Relaxed surfaces of Ti4N (Cmmm)

Miller indices refer to the conventional cell with roughly a = 7.0 Å, b = 7.0 Å, c = 3.0 Å. A slab's termination, or an adsorbate's site, needn't be the most stable one. Unless it was free, the lattice is the bulk crystal's, which may come from another functional.

A (201) slab with CO added as an adsorbate (CN8OTi32), relaxed in r2SCAN with the first 20 atoms held:
42
Lattice="-4.1613 5.5389 0 -7.3724 -5.5389 0 0 0 21.9674" pbc="T T F"
N -8.635 -2.155 6.193
N -2.868 -2.155 6.193
Ti -7.015 -0.938 6.263
Ti -1.248 -0.938 6.263
Ti -7.424 -3.754 6.416
Ti -9.834 -0.546 6.416
Ti -4.067 -0.546 6.416
Ti -5.818 1.785 6.416
Ti -4.521 -3.396 6.599
Ti -2.915 2.143 6.599
Ti -8.551 -2.091 8.435
Ti -2.784 -2.091 8.435
Ti -5.665 -1.694 8.522
Ti -7.365 0.569 8.522
Ti -1.598 0.569 8.522
Ti -4.06 3.845 8.522
N -4.454 -3.347 8.616
N -2.849 2.192 8.616
Ti -6.123 -4.6 8.811
Ti -4.517 0.939 8.811
Ti -8.499 2.158 10.645
Ti -2.737 2.165 10.678
N -6.073 -4.548 10.855
Ti -9.08 -0.721 10.915
Ti -3.356 -0.716 10.885
N -4.477 1.004 10.854
Ti -5.667 2.693 10.949
Ti -7.25 -2.848 10.983
Ti -0.456 -0.155 11.023
Ti -6.24 -0.114 11.038
Ti -10.113 0.937 12.852
Ti -4.377 0.995 12.853
Ti -5.084 -1.772 13.046
Ti -7.194 1.651 13.085
Ti -3.348 3.744 13.115
C -6.836 -2.848 13.169
Ti -2.075 -1.16 13.201
N -0.352 -0.12 13.198
Ti -8.648 -3.834 13.269
N -6.108 -0.025 13.294
Ti -7.84 -1.159 13.419
O -9.312 -2.23 14.234

A (201) slab with CO added as an adsorbate (CN8OTi32), relaxed in r2SCAN with the first 20 atoms held:
42
Lattice="-4.1613 5.5389 0 -7.3724 -5.5389 0 0 0 21.9674" pbc="T T F"
N -8.635 -2.155 6.193
N -2.868 -2.155 6.193
Ti -7.015 -0.938 6.263
Ti -1.248 -0.938 6.263
Ti -7.424 -3.754 6.416
Ti -9.834 -0.546 6.416
Ti -4.067 -0.546 6.416
Ti -5.818 1.785 6.416
Ti -4.521 -3.396 6.599
Ti -2.915 2.143 6.599
Ti -8.551 -2.091 8.435
Ti -2.784 -2.091 8.435
Ti -5.665 -1.694 8.522
Ti -7.365 0.569 8.522
Ti -1.598 0.569 8.522
Ti -4.06 3.845 8.522
N -4.454 -3.347 8.616
N -2.849 2.192 8.616
Ti -6.123 -4.6 8.811
Ti -4.517 0.939 8.811
Ti -4.397 -3.304 10.627
Ti -2.803 2.227 10.649
N -4.475 0.971 10.833
N -6.056 -4.55 10.909
Ti -3.251 -0.675 10.938
Ti -5.715 2.605 10.939
Ti -7.326 -2.949 10.971
Ti -9.034 -0.677 10.971
Ti -6.148 -0.286 11.01
Ti -0.367 -0.276 11.061
Ti -4.367 1.051 12.832
Ti -6.002 -4.509 12.974
Ti -4.866 -1.728 13.046
Ti -7.176 1.345 13.047
Ti -1.523 1.355 13.043
Ti -3.284 3.699 13.044
Ti -7.703 -1.456 13.221
N -6.052 -0.215 13.265
N -0.329 -0.247 13.289
Ti -6.14 4.051 13.264
C -4.658 -3.499 14.051
O -3.543 -2.662 14.278
